Relaxed structures from a DFT study of the reaction BCl3(g) + H* → BCl2* + HCl(g) (exchange with a surface group; the two bonds swap partners) at a surface Si atom on H-covered Si(110)

They can include metastable forms and reference structures, such as a clean host or a free molecule. Learned potentials proposed many of the starting structures, and made any amorphous part.

A slab (BCl3H24Si60), relaxed in r2SCAN+rVV10 with the first 24 atoms held:
88
Lattice="11.5311 0 0 0 10.8716 0 0 0 25" pbc="T T F"
H 0 0.499 6
H 3.844 0.499 6
H 7.687 0.499 6
H 1.922 3.578 6
H 5.766 3.578 6
H 9.609 3.578 6
H 0 5.934 6
H 3.844 5.934 6
H 7.687 5.934 6
H 1.922 9.014 6
H 5.766 9.014 6
H 9.609 9.014 6
Si 0 1.359 7.217
Si 3.844 1.359 7.217
Si 7.687 1.359 7.217
Si 1.922 2.718 7.217
Si 5.766 2.718 7.217
Si 9.609 2.718 7.217
Si 0 6.795 7.217
Si 3.844 6.795 7.217
Si 7.687 6.795 7.217
Si 1.922 8.154 7.217
Si 5.766 8.154 7.217
Si 9.609 8.154 7.217
Si 0 -0.001 9.131
Si 1.922 4.078 9.13
Si 5.766 4.079 9.127
Si 9.609 4.078 9.13
Si 0 5.435 9.13
Si 3.844 5.436 9.13
Si 7.688 5.436 9.13
Si 1.921 9.513 9.13
Si 5.766 9.513 9.13
Si 9.61 9.513 9.13
Si 3.843 10.87 9.129
Si 7.688 10.87 9.129
Si 0 1.359 11.05
Si 3.843 1.359 11.047
Si 7.688 1.359 11.047
Si 1.921 2.718 11.049
Si 5.765 2.716 11.042
Si 9.61 2.718 11.049
Si 0 6.795 11.049
Si 3.844 6.796 11.049
Si 7.687 6.795 11.049
Si 1.922 8.154 11.05
Si 9.61 8.154 11.05
Si 5.766 8.155 11.05
Si 0 0.001 12.972
Si 3.843 0.002 12.968
Si 7.688 0.002 12.969
Si 1.922 4.077 12.969
Si 5.766 4.075 12.959
Si 9.609 4.077 12.969
Si 0 5.436 12.969
Si 3.844 5.435 12.968
Si 7.687 5.436 12.968
Si 1.922 9.513 12.97
Si 5.766 9.514 12.971
Si 9.609 9.512 12.971
Si 0 1.369 14.883
Si 3.839 1.366 14.881
Si 7.692 1.367 14.883
Si 1.921 2.713 14.883
Si 5.765 2.702 14.864
Si 9.61 2.714 14.883
Si 0 6.803 14.881
Si 3.845 6.801 14.881
Si 7.686 6.801 14.881
Si 1.923 8.144 14.881
Si 5.766 8.146 14.883
Si 9.608 8.144 14.882
H -0.001 0.495 16.096
H 3.837 0.484 16.087
H 7.693 0.486 16.089
H 1.923 3.59 16.094
H 5.765 3.609 16.053
H 9.611 3.591 16.093
H 0.001 5.928 16.093
H 3.846 5.924 16.093
H 7.683 5.923 16.092
H 1.924 9.017 16.094
H 5.766 9.021 16.096
H 9.607 9.018 16.095
Cl 5.745 1.402 18.571
B 5.769 3.142 18.66
Cl 4.272 4.027 18.723
Cl 7.291 3.985 18.718

A slab (BCl2H23Si60), relaxed in r2SCAN+rVV10 with the first 24 atoms held:
86
Lattice="11.5311 0 0 0 10.8716 0 0 0 25" pbc="T T F"
H 0 0.499 6
H 3.844 0.499 6
H 7.687 0.499 6
H 1.922 3.578 6
H 5.766 3.578 6
H 9.609 3.578 6
H 0 5.934 6
H 3.844 5.934 6
H 7.687 5.934 6
H 1.922 9.014 6
H 5.766 9.014 6
H 9.609 9.014 6
Si 0 1.359 7.217
Si 3.844 1.359 7.217
Si 7.687 1.359 7.217
Si 1.922 2.718 7.217
Si 5.766 2.718 7.217
Si 9.609 2.718 7.217
Si 0 6.795 7.217
Si 3.844 6.795 7.217
Si 7.687 6.795 7.217
Si 1.922 8.154 7.217
Si 5.766 8.154 7.217
Si 9.609 8.154 7.217
Si 0 -0.001 9.129
Si 3.847 0.002 9.128
Si 7.684 0.002 9.129
Si 1.924 4.078 9.128
Si 5.766 4.073 9.147
Si 9.607 4.078 9.128
Si 0 5.431 9.126
Si 3.846 5.433 9.128
Si 7.685 5.433 9.127
Si 1.924 9.514 9.129
Si 5.765 9.512 9.131
Si 9.607 9.514 9.129
Si 0 1.373 11.036
Si 3.849 1.365 11.044
Si 7.682 1.365 11.045
Si 1.926 2.723 11.047
Si 9.606 2.723 11.048
Si 0 6.787 11.044
Si 3.845 6.787 11.048
Si 7.685 6.786 11.046
Si 1.92 8.145 11.041
Si 5.765 8.144 11.046
Si 9.61 8.145 11.04
Si 5.766 2.732 11.094
Si 0 0.019 12.949
Si 1.91 9.522 12.943
Si 9.621 9.523 12.942
Si 3.844 10.853 12.938
Si 7.687 10.854 12.941
Si 1.923 4.076 12.972
Si 5.766 4.084 13.05
Si 9.608 4.076 12.972
Si 0 5.435 12.971
Si 3.84 5.441 12.979
Si 7.692 5.441 12.977
Si 5.766 9.493 12.97
Si 3.833 1.318 14.856
Si 7.696 1.32 14.859
Si -0.001 1.367 14.874
Si 1.932 2.695 14.874
Si 9.597 2.696 14.875
Si 0 6.82 14.87
Si 3.814 6.83 14.87
Si 7.72 6.831 14.867
Si 5.766 8.134 14.897
Si 1.907 8.179 14.859
Si 9.626 8.181 14.857
Si 5.763 2.662 14.956
H 3.802 0.427 16.052
H 7.727 0.43 16.057
H -0.001 0.481 16.078
H 1.958 3.559 16.095
H 9.575 3.561 16.095
H -0.001 5.958 16.092
H 3.723 5.957 16.073
H 7.814 5.957 16.069
H 5.767 9.023 16.1
H 1.902 9.053 16.071
H 9.629 9.054 16.07
B 5.76 3.24 16.898
Cl 5.779 4.847 17.573
Cl 5.74 1.911 18.049
